Relaxed structures from a DFT study of these cases:
- a 2-atom Al cluster on bare NiAl(110)
- a single Al adatom on bare NiAl(110)
- a 3-atom Al cluster on bare NiAl(110)
- a 4-atom Al cluster on bare NiAl(110)

They can include metastable forms and reference structures, such as a clean host or a free molecule. Learned potentials proposed many of the starting structures, and made any amorphous part.

A slab (Al33Ni32, net moment 0.3 μB), relaxed in r2SCAN+rVV10 with the first 32 atoms held:
65
Lattice="11.4299 0 0 -5.7149 8.0822 0 0 0 24.6" pbc="T T F"
Al 1.429 0 2
Al 4.286 0 2
Al 7.144 0 2
Al 10.001 0 2
Ni 0 2.021 2
Ni 2.858 2.021 2
Ni 5.715 2.021 2
Ni 8.572 2.021 2
Al -1.429 4.041 2
Al 1.429 4.041 2
Al 4.286 4.041 2
Al 7.144 4.041 2
Ni -2.858 6.062 2
Ni 0 6.062 2
Ni 2.858 6.062 2
Ni 5.715 6.062 2
Ni 0 0 4.021
Ni 2.858 0 4.021
Ni 5.715 0 4.021
Ni 8.572 0 4.021
Al -1.429 2.021 4.021
Al 1.429 2.021 4.021
Al 4.286 2.021 4.021
Al 7.144 2.021 4.021
Ni -2.858 4.041 4.021
Ni 0 4.041 4.021
Ni 2.858 4.041 4.021
Ni 5.715 4.041 4.021
Al -4.286 6.062 4.021
Al -1.429 6.062 4.021
Al 1.429 6.062 4.021
Al 4.286 6.062 4.021
Al 1.432 0.001 6.042
Al 7.141 0 6.042
Al 10.001 0 6.046
Ni 0.005 2.015 6.012
Ni 2.856 2.016 6.013
Ni 5.716 2.015 6.014
Ni 8.567 2.015 6.013
Al -1.429 4.035 6.029
Al 1.429 4.041 6.026
Al 4.286 4.047 6.029
Al 7.144 4.041 6.026
Ni -2.859 6.067 6.014
Ni 0.002 6.067 6.013
Ni 2.852 6.068 6.013
Ni 5.72 6.068 6.012
Al 4.286 0 6.068
Ni 0.007 0 7.948
Ni 8.565 0.001 7.948
Ni 0.016 4.018 7.931
Ni 8.557 4.018 7.931
Ni 2.842 4.065 7.931
Ni 5.731 4.065 7.931
Ni 2.844 0.001 8.036
Ni 5.729 0 8.036
Al 1.435 2.029 8.138
Al 7.137 2.029 8.139
Al 10.001 2.013 8.13
Al 4.286 2.103 8.077
Al -1.428 5.98 8.077
Al -4.28 6.054 8.138
Al 1.422 6.054 8.138
Al 4.286 6.07 8.13
Al 4.286 0 9.872

A slab (Al33Ni32), relaxed in RPBE with the first 32 atoms held:
65
Lattice="11.4299 0 0 -5.7149 8.0822 0 0 0 24.6" pbc="T T F"
Al 1.429 0 2
Al 4.286 0 2
Al 7.144 0 2
Al 10.001 0 2
Ni 0 2.021 2
Ni 2.858 2.021 2
Ni 5.715 2.021 2
Ni 8.572 2.021 2
Al -1.429 4.041 2
Al 1.429 4.041 2
Al 4.286 4.041 2
Al 7.144 4.041 2
Ni -2.858 6.062 2
Ni 0 6.062 2
Ni 2.858 6.062 2
Ni 5.715 6.062 2
Ni 0 0 4.021
Ni 2.858 0 4.021
Ni 5.715 0 4.021
Ni 8.572 0 4.021
Al -1.429 2.021 4.021
Al 1.429 2.021 4.021
Al 4.286 2.021 4.021
Al 7.144 2.021 4.021
Ni -2.858 4.041 4.021
Ni 0 4.041 4.021
Ni 2.858 4.041 4.021
Ni 5.715 4.041 4.021
Al -4.286 6.062 4.021
Al -1.429 6.062 4.021
Al 1.429 6.062 4.021
Al 4.286 6.062 4.021
Al 1.435 0 6.13
Al 7.137 0 6.13
Al 10.001 0 6.132
Ni 0.006 2.014 6.078
Ni 2.858 2.017 6.075
Ni 5.715 2.017 6.075
Ni 8.566 2.013 6.078
Al -1.429 4.035 6.107
Al 1.429 4.041 6.106
Al 4.286 4.048 6.107
Al 7.144 4.041 6.106
Ni -2.857 6.066 6.075
Ni 0 6.065 6.075
Ni 2.852 6.069 6.078
Ni 5.721 6.069 6.078
Al 4.286 0 6.159
Ni 0.01 0 8.11
Ni 8.563 0 8.11
Ni 0.013 4.017 8.081
Ni 8.559 4.018 8.081
Ni 2.844 4.065 8.081
Ni 5.728 4.065 8.081
Ni 2.851 0 8.215
Ni 5.722 0 8.215
Al 4.286 2.092 8.219
Al -1.429 5.991 8.219
Al 1.439 2.028 8.295
Al 7.134 2.028 8.295
Al 10.001 2.012 8.286
Al -4.276 6.055 8.295
Al 1.419 6.055 8.295
Al 4.286 6.071 8.286
Al 4.286 0 10.139

A slab (Al34Ni32), relaxed in r2SCAN+rVV10 with the first 32 atoms held:
66
Lattice="11.4299 0 0 -5.7149 8.0822 0 0 0 24.6" pbc="T T F"
Al 1.429 0 2
Al 4.286 0 2
Al 7.144 0 2
Al 10.001 0 2
Ni 0 2.021 2
Ni 2.858 2.021 2
Ni 5.715 2.021 2
Ni 8.572 2.021 2
Al -1.429 4.041 2
Al 1.429 4.041 2
Al 4.286 4.041 2
Al 7.144 4.041 2
Ni -2.858 6.062 2
Ni 0 6.062 2
Ni 2.858 6.062 2
Ni 5.715 6.062 2
Ni 0 0 4.021
Ni 2.858 0 4.021
Ni 5.715 0 4.021
Ni 8.572 0 4.021
Al -1.429 2.021 4.021
Al 1.429 2.021 4.021
Al 4.286 2.021 4.021
Al 7.144 2.021 4.021
Ni -2.858 4.041 4.021
Ni 0 4.041 4.021
Ni 2.858 4.041 4.021
Ni 5.715 4.041 4.021
Al -4.286 6.062 4.021
Al -1.429 6.062 4.021
Al 1.429 6.062 4.021
Al 4.286 6.062 4.021
Al 7.12 0 6.033
Al 10.024 0 6.033
Ni -0.003 2.013 6.024
Ni 2.857 1.999 6.025
Ni 5.718 2.013 6.024
Ni 8.573 2.017 5.995
Al 1.429 4.032 6.021
Al 4.285 4.032 6.022
Al -1.429 4.051 6.021
Al 7.145 4.051 6.022
Ni -2.857 6.083 6.025
Ni 0.003 6.069 6.024
Ni 2.857 6.066 5.995
Ni 5.712 6.07 6.024
Al 1.409 0 6.07
Al 4.306 0.001 6.071
Ni 8.572 0 7.934
Ni 0 4.041 7.921
Ni 2.856 3.994 7.926
Ni 5.715 4.041 7.922
Ni -2.856 4.088 7.926
Ni 2.858 0 7.952
Ni 5.785 0.001 8.102
Ni 11.36 -0.001 8.102
Al 1.412 2.009 8.141
Al 4.302 2.01 8.14
Al -1.444 2.096 8.092
Al 7.158 2.098 8.091
Al 1.444 5.987 8.092
Al 4.271 5.985 8.091
Al -1.412 6.074 8.141
Al 7.128 6.073 8.14
Al 7.262 0.004 9.97
Al 4.169 8.079 9.97

A slab (Al34Ni32), relaxed in RPBE with the first 32 atoms held:
66
Lattice="11.4299 0 0 -5.7149 8.0822 0 0 0 24.6" pbc="T T F"
Al 1.429 0 2
Al 4.286 0 2
Al 7.144 0 2
Al 10.001 0 2
Ni 0 2.021 2
Ni 2.858 2.021 2
Ni 5.715 2.021 2
Ni 8.572 2.021 2
Al -1.429 4.041 2
Al 1.429 4.041 2
Al 4.286 4.041 2
Al 7.144 4.041 2
Ni -2.858 6.062 2
Ni 0 6.062 2
Ni 2.858 6.062 2
Ni 5.715 6.062 2
Ni 0 0 4.021
Ni 2.858 0 4.021
Ni 5.715 0 4.021
Ni 8.572 0 4.021
Al -1.429 2.021 4.021
Al 1.429 2.021 4.021
Al 4.286 2.021 4.021
Al 7.144 2.021 4.021
Ni -2.858 4.041 4.021
Ni 0 4.041 4.021
Ni 2.858 4.041 4.021
Ni 5.715 4.041 4.021
Al -4.286 6.062 4.021
Al -1.429 6.062 4.021
Al 1.429 6.062 4.021
Al 4.286 6.062 4.021
Al 7.124 0 6.122
Al 10.02 0 6.121
Ni -0.004 2.014 6.089
Ni 2.857 1.999 6.092
Ni 5.719 2.014 6.09
Ni 8.573 2.017 6.061
Al 1.43 4.032 6.099
Al 4.285 4.032 6.099
Al -1.43 4.051 6.099
Al 7.145 4.051 6.099
Ni -2.857 6.083 6.092
Ni 0.004 6.068 6.089
Ni 2.857 6.066 6.06
Ni 5.711 6.068 6.09
Al 1.41 0 6.156
Al 4.305 0 6.156
Ni 2.858 0 8.114
Ni 8.572 0 8.105
Ni 0 4.041 8.068
Ni 2.857 3.992 8.075
Ni 5.715 4.041 8.068
Ni -2.857 4.091 8.075
Al -1.445 2.091 8.24
Al 7.16 2.091 8.24
Al 1.445 5.992 8.24
Al 4.27 5.992 8.24
Ni 5.778 0.001 8.278
Ni 11.367 0 8.278
Al 1.411 2.009 8.297
Al 4.304 2.009 8.297
Al -1.411 6.074 8.298
Al 7.126 6.074 8.297
Al 7.248 0.001 10.2
Al 9.898 -0.001 10.2

A slab (Al35Ni32), relaxed in r2SCAN+rVV10 with the first 32 atoms held:
67
Lattice="11.4299 0 0 -5.7149 8.0822 0 0 0 24.6" pbc="T T F"
Al 1.429 0 2
Al 4.286 0 2
Al 7.144 0 2
Al 10.001 0 2
Ni 0 2.021 2
Ni 2.858 2.021 2
Ni 5.715 2.021 2
Ni 8.572 2.021 2
Al -1.429 4.041 2
Al 1.429 4.041 2
Al 4.286 4.041 2
Al 7.144 4.041 2
Ni -2.858 6.062 2
Ni 0 6.062 2
Ni 2.858 6.062 2
Ni 5.715 6.062 2
Ni 0 0 4.021
Ni 2.858 0 4.021
Ni 5.715 0 4.021
Ni 8.572 0 4.021
Al -1.429 2.021 4.021
Al 1.429 2.021 4.021
Al 4.286 2.021 4.021
Al 7.144 2.021 4.021
Ni -2.858 4.041 4.021
Ni 0 4.041 4.021
Ni 2.858 4.041 4.021
Ni 5.715 4.041 4.021
Al -4.286 6.062 4.021
Al -1.429 6.062 4.021
Al 1.429 6.062 4.021
Al 4.286 6.062 4.021
Al 4.286 0 6.018
Al 7.144 0.015 6.013
Al 10.001 0 6.019
Ni 0.003 2.026 6.01
Ni 2.855 2.026 6.011
Ni 5.719 2.043 6.036
Ni 8.57 2.043 6.038
Al 1.429 4.041 5.997
Ni -2.862 6.04 6.036
Ni 5.718 6.04 6.038
Ni 0.003 6.056 6.011
Ni 2.854 6.057 6.01
Al -4.287 8.068 6.012
Al -1.434 4.041 6.07
Al 4.292 4.041 6.07
Al 7.144 4.042 6.123
Ni 5.734 0.024 7.916
Ni 8.555 0.025 7.919
Ni -5.698 8.058 7.919
Ni -2.876 8.059 7.916
Ni 0.08 4.039 8.001
Ni 2.778 4.044 8
Al 1.428 1.943 8.098
Al 4.271 1.954 8.101
Al 10.016 1.958 8.101
Ni -2.766 4.043 8.137
Ni 5.623 4.04 8.137
Al -1.414 6.129 8.101
Al 1.43 6.14 8.099
Al 4.271 6.125 8.102
Al 7.143 2.042 8.163
Al 7.144 6.041 8.162
Al 4.091 4.032 9.984
Al -1.235 4.051 9.985
Al 1.429 4.041 10.075

A slab (Al35Ni32), relaxed in r2SCAN+rVV10 with the first 32 atoms held:
67
Lattice="11.4299 0 0 -5.7149 8.0822 0 0 0 24.6" pbc="T T F"
Al 1.429 0 2
Al 4.286 0 2
Al 7.144 0 2
Al 10.001 0 2
Ni 0 2.021 2
Ni 2.858 2.021 2
Ni 5.715 2.021 2
Ni 8.572 2.021 2
Al -1.429 4.041 2
Al 1.429 4.041 2
Al 4.286 4.041 2
Al 7.144 4.041 2
Ni -2.858 6.062 2
Ni 0 6.062 2
Ni 2.858 6.062 2
Ni 5.715 6.062 2
Ni 0 0 4.021
Ni 2.858 0 4.021
Ni 5.715 0 4.021
Ni 8.572 0 4.021
Al -1.429 2.021 4.021
Al 1.429 2.021 4.021
Al 4.286 2.021 4.021
Al 7.144 2.021 4.021
Ni -2.858 4.041 4.021
Ni 0 4.041 4.021
Ni 2.858 4.041 4.021
Ni 5.715 4.041 4.021
Al -4.286 6.062 4.021
Al -1.429 6.062 4.021
Al 1.429 6.062 4.021
Al 4.286 6.062 4.021
Ni -0.034 2.017 6.013
Ni 2.857 2.029 5.988
Ni 5.749 2.017 6.013
Ni 8.572 2.007 6.016
Al -1.442 4.045 6.019
Al 1.437 4.041 6.049
Al 4.278 4.041 6.049
Al 7.157 4.045 6.019
Ni 0.005 6.058 6.033
Ni 2.857 6.051 6.039
Ni 5.71 6.058 6.032
Al -4.313 8.079 6.028
Al -1.402 8.079 6.028
Al 1.431 8.068 6.046
Al 4.284 8.068 6.046
Ni -2.857 6.087 6.051
Ni -0.051 4.031 7.92
Ni 5.766 4.031 7.92
Ni 8.571 4.004 7.943
Ni -2.858 8.037 7.936
Al 1.365 2.036 7.984
Al 4.35 2.035 7.984
Ni 2.858 8.048 7.951
Al 7.161 1.99 8.145
Al 9.983 1.99 8.145
Ni 2.858 3.993 8.082
Al 1.43 6.029 8.142
Al 4.285 6.029 8.142
Ni 0.016 8.033 8.05
Ni 5.699 8.033 8.051
Al -1.427 6.001 8.154
Al 7.142 6.001 8.154
Al 1.461 0.199 9.921
Al 4.254 0.2 9.921
Al 2.856 2.513 10.099

A slab (Al35Ni32), relaxed in RPBE with the first 32 atoms held:
67
Lattice="11.4299 0 0 -5.7149 8.0822 0 0 0 24.6" pbc="T T F"
Al 1.429 0 2
Al 4.286 0 2
Al 7.144 0 2
Al 10.001 0 2
Ni 0 2.021 2
Ni 2.858 2.021 2
Ni 5.715 2.021 2
Ni 8.572 2.021 2
Al -1.429 4.041 2
Al 1.429 4.041 2
Al 4.286 4.041 2
Al 7.144 4.041 2
Ni -2.858 6.062 2
Ni 0 6.062 2
Ni 2.858 6.062 2
Ni 5.715 6.062 2
Ni 0 0 4.021
Ni 2.858 0 4.021
Ni 5.715 0 4.021
Ni 8.572 0 4.021
Al -1.429 2.021 4.021
Al 1.429 2.021 4.021
Al 4.286 2.021 4.021
Al 7.144 2.021 4.021
Ni -2.858 4.041 4.021
Ni 0 4.041 4.021
Ni 2.858 4.041 4.021
Ni 5.715 4.041 4.021
Al -4.286 6.062 4.021
Al -1.429 6.062 4.021
Al 1.429 6.062 4.021
Al 4.286 6.062 4.021
Al 4.286 0 6.092
Al 7.144 0.014 6.087
Al 10.001 0 6.092
Ni 0.002 2.026 6.071
Ni 2.855 2.027 6.072
Ni 5.718 2.041 6.099
Ni 8.57 2.041 6.1
Al 1.429 4.041 6.083
Ni -2.86 6.042 6.1
Ni 5.718 6.042 6.099
Ni 0.003 6.056 6.072
Ni 2.855 6.056 6.072
Al -4.286 8.069 6.087
Al -1.436 4.041 6.157
Al 4.293 4.041 6.158
Al 7.144 4.042 6.207
Ni 5.732 0.026 8.059
Ni 8.556 0.027 8.059
Ni -2.874 8.057 8.059
Ni 5.731 8.056 8.059
Al 1.429 1.947 8.24
Al 4.268 1.963 8.244
Al 10.019 1.963 8.244
Ni 0.071 4.04 8.167
Ni 2.787 4.043 8.167
Al -1.411 6.12 8.244
Al 1.429 6.136 8.24
Al 4.268 6.12 8.244
Al 7.144 2.042 8.312
Ni -2.779 4.042 8.313
Ni 5.636 4.041 8.313
Al 7.143 6.041 8.312
Al -1.256 4.043 10.215
Al 4.114 4.039 10.215
Al 1.429 4.041 10.283

A slab (Al36Ni32), relaxed in r2SCAN+rVV10 with the first 32 atoms held:
68
Lattice="11.4299 0 0 -5.7149 8.0822 0 0 0 24.6" pbc="T T F"
Al 1.429 0 2
Al 4.286 0 2
Al 7.144 0 2
Al 10.001 0 2
Ni 0 2.021 2
Ni 2.858 2.021 2
Ni 5.715 2.021 2
Ni 8.572 2.021 2
Al -1.429 4.041 2
Al 1.429 4.041 2
Al 4.286 4.041 2
Al 7.144 4.041 2
Ni -2.858 6.062 2
Ni 0 6.062 2
Ni 2.858 6.062 2
Ni 5.715 6.062 2
Ni 0 0 4.021
Ni 2.858 0 4.021
Ni 5.715 0 4.021
Ni 8.572 0 4.021
Al -1.429 2.021 4.021
Al 1.429 2.021 4.021
Al 4.286 2.021 4.021
Al 7.144 2.021 4.021
Ni -2.858 4.041 4.021
Ni 0 4.041 4.021
Ni 2.858 4.041 4.021
Ni 5.715 4.041 4.021
Al -4.286 6.062 4.021
Al -1.429 6.062 4.021
Al 1.429 6.062 4.021
Al 4.286 6.062 4.021
Ni -0.014 2.012 6.031
Ni 2.861 2.009 5.967
Ni 5.723 2.022 6.024
Ni 8.567 2.007 6.03
Al -1.429 4.03 6.02
Al 7.153 4.032 6.013
Ni -2.85 6.056 6.033
Ni 0.005 6.051 6.026
Ni 2.852 6.065 6.035
Al -4.302 8.072 6.015
Al -1.408 8.074 6.029
Al 1.417 8.077 6.038
Al 4.287 8.075 6.043
Al 1.45 4.038 6.058
Al 4.263 4.042 6.062
Ni 5.712 6.046 6.06
Ni 8.549 0.004 7.936
Ni -0.034 4.027 7.927
Ni 8.582 3.995 7.932
Ni -2.866 7.99 7.924
Al 4.287 2.021 8.001
Al 1.422 2.05 8.012
Ni 5.762 4.061 7.965
Ni -0.001 8.032 8.042
Ni -5.695 8.058 8.023
Al 9.996 1.994 8.146
Ni 2.857 4.048 8.143
Al -1.423 5.984 8.148
Al 7.152 6.005 8.146
Al 1.424 6.052 8.141
Al 4.273 6.107 8.135
Al 7.113 2.002 8.151
Al 1.445 0.167 9.926
Al 4.246 0.168 9.902
Al 4.631 4.014 9.965
Al 2.724 2.408 10.336

A slab (Al36Ni32), relaxed in RPBE with the first 32 atoms held:
68
Lattice="11.4299 0 0 -5.7149 8.0822 0 0 0 24.6" pbc="T T F"
Al 1.429 0 2
Al 4.286 0 2
Al 7.144 0 2
Al 10.001 0 2
Ni 0 2.021 2
Ni 2.858 2.021 2
Ni 5.715 2.021 2
Ni 8.572 2.021 2
Al -1.429 4.041 2
Al 1.429 4.041 2
Al 4.286 4.041 2
Al 7.144 4.041 2
Ni -2.858 6.062 2
Ni 0 6.062 2
Ni 2.858 6.062 2
Ni 5.715 6.062 2
Ni 0 0 4.021
Ni 2.858 0 4.021
Ni 5.715 0 4.021
Ni 8.572 0 4.021
Al -1.429 2.021 4.021
Al 1.429 2.021 4.021
Al 4.286 2.021 4.021
Al 7.144 2.021 4.021
Ni -2.858 4.041 4.021
Ni 0 4.041 4.021
Ni 2.858 4.041 4.021
Ni 5.715 4.041 4.021
Al -4.286 6.062 4.021
Al -1.429 6.062 4.021
Al 1.429 6.062 4.021
Al 4.286 6.062 4.021
Ni 2.86 2.009 6.028
Ni -0.011 2.015 6.096
Ni 5.72 2.024 6.09
Ni 8.568 2.01 6.097
Al -1.428 4.033 6.099
Al 1.451 4.038 6.14
Al 4.262 4.042 6.143
Al 7.152 4.035 6.088
Ni 5.71 6.046 6.139
Ni -2.85 6.061 6.106
Ni 0.007 6.051 6.094
Ni 2.852 6.064 6.098
Al -4.301 8.071 6.093
Al -1.41 8.074 6.109
Al 1.418 8.078 6.115
Al 4.287 8.075 6.12
Ni 8.549 0.005 8.085
Al 4.285 2.021 8.139
Ni -0.03 4.026 8.078
Ni 8.58 3.993 8.081
Ni 5.759 4.056 8.114
Ni -2.866 7.998 8.079
Al 1.423 2.043 8.151
Ni 0.002 8.035 8.199
Ni 5.728 8.059 8.18
Al 7.114 2.001 8.31
Al 9.998 1.994 8.302
Ni 2.856 4.045 8.329
Al -1.424 5.988 8.303
Al 1.426 6.049 8.293
Al 7.153 6.005 8.306
Al 4.268 6.099 8.285
Al 1.418 0.157 10.148
Al 4.264 0.175 10.123
Al 4.676 4.018 10.194
Al 2.705 2.426 10.558
